Relaxed surfaces of CoPd4Zr4Sn4 (P-43m)

Miller indices refer to the conventional cell with roughly a = 6.4 Å. A slab's termination, or an adsorbate's site, needn't be the most stable one. Unless it was free, the lattice is the bulk crystal's, which may come from another functional.

A (100) slab (4 Co, 16 Pd, 16 Sn and 16 Zr atoms, net moment 2 μB), relaxed in r2SCAN with the first 20 atoms held:
52
Lattice="9.0475 0 0 0 9.0475 0 0 0 27.7951" pbc="T T F"
Sn 2.267 0 12.302
Sn 6.781 0 12.302
Zr 4.524 2.238 12.315
Zr 0 2.285 12.315
Sn 2.257 4.524 12.302
Sn 6.79 4.524 12.302
Zr 0 6.762 12.315
Zr 4.524 6.809 12.315
Pd 0 0 13.898
Pd 4.524 0 13.898
Pd 0 4.524 13.898
Pd 4.524 4.524 13.898
Zr 2.285 0 15.48
Zr 6.762 0 15.48
Sn 0 2.267 15.494
Sn 4.524 2.257 15.494
Zr 2.238 4.524 15.48
Zr 6.809 4.524 15.48
Sn 0 6.781 15.494
Sn 4.524 6.79 15.494
Pd 0 4.524 7.685
Pd 0 0 7.859
Sn 4.524 2.285 9.022
Sn 4.524 6.762 9.022
Zr 2.433 0 9.142
Zr 6.614 0 9.142
Sn 0 2.308 9.051
Zr 2.366 4.524 9.112
Zr 6.681 4.524 9.112
Sn 0 6.739 9.051
Co 0 0 10.635
Pd 2.245 2.268 10.727
Pd 6.802 2.268 10.727
Co 4.524 4.524 10.731
Pd 2.245 6.78 10.727
Pd 6.802 6.78 10.727
Co 0 0 17.088
Pd 2.259 2.257 17.067
Pd 6.788 2.257 17.067
Co 4.524 4.524 17.133
Pd 2.259 6.791 17.067
Pd 6.788 6.791 17.067
Zr 4.524 2.18 18.628
Zr 4.524 6.867 18.628
Zr 0 2.224 18.671
Zr 0 6.824 18.671
Sn 2.151 0 18.822
Sn 6.897 0 18.822
Sn 2.104 4.524 18.783
Sn 6.944 4.524 18.783
Pd 4.524 4.524 19.915
Pd 4.524 0 20.136

A (100) slab (4 Co, 16 Pd, 16 Sn and 16 Zr atoms), relaxed in r2SCAN with the first 26 atoms held:
52
Lattice="9.0475 0 0 0 9.0475 0 0 0 26.2124" pbc="T T F"
Co 0 0 10.699
Pd 2.262 2.262 10.699
Pd 6.786 2.262 10.699
Co 4.524 4.524 10.699
Pd 2.262 6.786 10.699
Pd 6.786 6.786 10.699
Sn 2.267 0 12.302
Sn 6.781 0 12.302
Zr 4.524 2.238 12.315
Zr 0 2.285 12.315
Sn 2.257 4.524 12.302
Sn 6.79 4.524 12.302
Zr 0 6.762 12.315
Zr 4.524 6.809 12.315
Pd 0 0 13.898
Pd 4.524 0 13.898
Pd 0 4.524 13.898
Pd 4.524 4.524 13.898
Zr 2.285 0 15.48
Zr 6.762 0 15.48
Sn 0 2.267 15.494
Sn 4.524 2.257 15.494
Zr 2.238 4.524 15.48
Zr 6.809 4.524 15.48
Sn 0 6.781 15.494
Sn 4.524 6.79 15.494
Pd 4.524 0 7.63
Pd 0 4.524 7.63
Pd 0 0 7.69
Pd 4.524 4.524 7.69
Sn 4.524 2.244 9.025
Sn 0 2.28 9.025
Sn 0 6.767 9.025
Sn 4.524 6.804 9.025
Zr 2.276 0 9.12
Zr 6.771 0 9.12
Zr 2.247 4.524 9.12
Zr 6.8 4.524 9.12
Pd 2.262 2.262 17.057
Pd 6.786 2.262 17.057
Pd 2.262 6.786 17.057
Pd 6.786 6.786 17.057
Co 0 0 17.186
Co 4.524 4.524 17.186
Zr 4.524 2.234 18.647
Zr 0 2.29 18.647
Zr 0 6.758 18.647
Zr 4.524 6.813 18.647
Sn 2.274 0 18.797
Sn 6.773 0 18.797
Sn 2.249 4.524 18.797
Sn 6.798 4.524 18.797

A (110) slab (6 Co, 24 Pd, 24 Sn and 24 Zr atoms, net moment 0.8 μB), relaxed in r2SCAN with the first 26 atoms held:
78
Lattice="9.0475 0 0 0 12.7951 0 0 0 26.333" pbc="T T F"
Co 4.524 0 12.024
Zr 2.238 1.616 12.024
Zr 6.809 1.616 12.024
Pd 0 3.199 12.024
Pd 4.524 3.199 12.024
Sn 2.257 4.795 12.024
Sn 6.79 4.795 12.024
Co 4.524 6.398 12.024
Zr 2.238 8.014 12.024
Zr 6.809 8.014 12.024
Pd 0 9.596 12.024
Pd 4.524 9.596 12.024
Sn 2.257 11.192 12.024
Sn 6.79 11.192 12.024
Pd 2.262 0 14.286
Pd 6.786 0 14.286
Sn 0 1.603 14.281
Sn 4.524 1.603 14.29
Zr 0 4.781 14.262
Zr 4.524 4.781 14.309
Pd 2.262 6.398 14.286
Pd 6.786 6.398 14.286
Sn 0 8 14.281
Sn 4.524 8 14.29
Zr 0 11.179 14.262
Zr 4.524 11.179 14.309
Sn 2.233 4.854 7.353
Sn 6.815 4.854 7.353
Sn 2.234 11.248 7.357
Sn 6.814 11.248 7.357
Co 0 6.323 7.545
Co 0 12.712 7.537
Zr 2.271 1.587 7.572
Zr 6.777 1.587 7.572
Pd 0 3.102 7.643
Pd 4.524 3.194 7.557
Zr 2.275 7.982 7.572
Zr 6.773 7.982 7.572
Pd 0 9.499 7.64
Pd 4.524 9.591 7.558
Zr 4.524 4.782 9.675
Zr 4.524 11.18 9.676
Pd 2.279 0.008 9.79
Pd 6.769 0.008 9.79
Sn 0 1.54 9.802
Sn 4.524 1.609 9.75
Zr 0 4.74 9.771
Pd 2.278 6.405 9.789
Pd 6.769 6.405 9.789
Sn 0 7.938 9.803
Sn 4.524 8.006 9.751
Zr 0 11.14 9.77
Pd 0 3.195 16.531
Pd 4.524 3.22 16.548
Sn 2.26 4.754 16.513
Sn 6.787 4.754 16.513
Pd 0 9.591 16.53
Pd 4.524 9.617 16.545
Sn 2.259 11.149 16.508
Sn 6.788 11.149 16.508
Co 0 0.045 16.616
Zr 2.316 1.6 16.578
Zr 6.732 1.6 16.578
Co 0 6.435 16.615
Zr 2.315 7.995 16.579
Zr 6.732 7.995 16.579
Pd 2.275 6.334 18.647
Pd 6.772 6.334 18.647
Pd 2.274 12.729 18.643
Pd 6.774 12.729 18.643
Zr 0 4.787 18.737
Zr 4.524 4.789 18.705
Zr 0 11.176 18.73
Zr 4.524 11.177 18.697
Sn 0 1.594 18.919
Sn 4.524 1.643 18.941
Sn 0 7.992 18.92
Sn 4.524 8.05 18.946

A (111) slab (4 Co, 16 Pd, 16 Sn and 16 Zr atoms, net moment 1.1 μB), relaxed in r2SCAN with the first 21 atoms held:
52
Lattice="9.0475 0 0 -4.5238 7.8354 0 0 0 28.88" pbc="T T F"
Pd 2.262 1.306 12.146
Pd 6.786 1.306 12.146
Pd 0 5.224 12.146
Pd 4.524 5.224 12.146
Sn 0 2.617 13.067
Sn 4.524 2.612 13.075
Sn -2.257 6.527 13.067
Sn 2.257 6.527 13.067
Co 0 0 13.993
Zr 2.285 1.32 14.926
Zr 6.762 1.32 14.926
Zr 0 5.224 14.887
Zr 4.524 5.196 14.926
Pd 0 2.612 15.84
Pd 4.524 2.612 15.84
Pd -2.262 6.529 15.84
Pd 2.262 6.529 15.84
Sn 0 0 16.769
Sn 4.524 0.006 16.761
Sn 2.267 3.915 16.761
Sn 6.781 3.915 16.761
Zr 0 2.616 7.72
Zr 4.524 2.612 7.667
Zr -2.258 6.527 7.72
Zr 2.258 6.527 7.72
Pd 0 0 8.337
Pd -2.256 3.921 8.393
Pd 2.256 3.921 8.393
Pd 0 7.829 8.393
Sn 2.251 1.299 9.373
Sn 6.797 1.299 9.373
Sn 0 5.224 9.385
Sn 4.524 5.236 9.373
Co 4.524 2.612 10.308
Zr 0 0 11.17
Zr -2.234 3.934 11.219
Zr 2.234 3.934 11.219
Zr 0 7.803 11.219
Co 0 5.224 17.699
Zr 4.524 2.612 18.526
Zr 0 2.564 18.677
Zr -2.304 6.554 18.677
Zr 2.304 6.554 18.677
Pd -2.258 3.92 19.488
Pd 2.258 3.92 19.488
Pd 0 7.831 19.488
Pd 0 0 19.574
Sn 2.302 1.329 20.35
Sn 6.745 1.329 20.35
Sn 0 5.224 20.371
Sn 4.524 5.177 20.35
Co 4.524 2.612 20.902
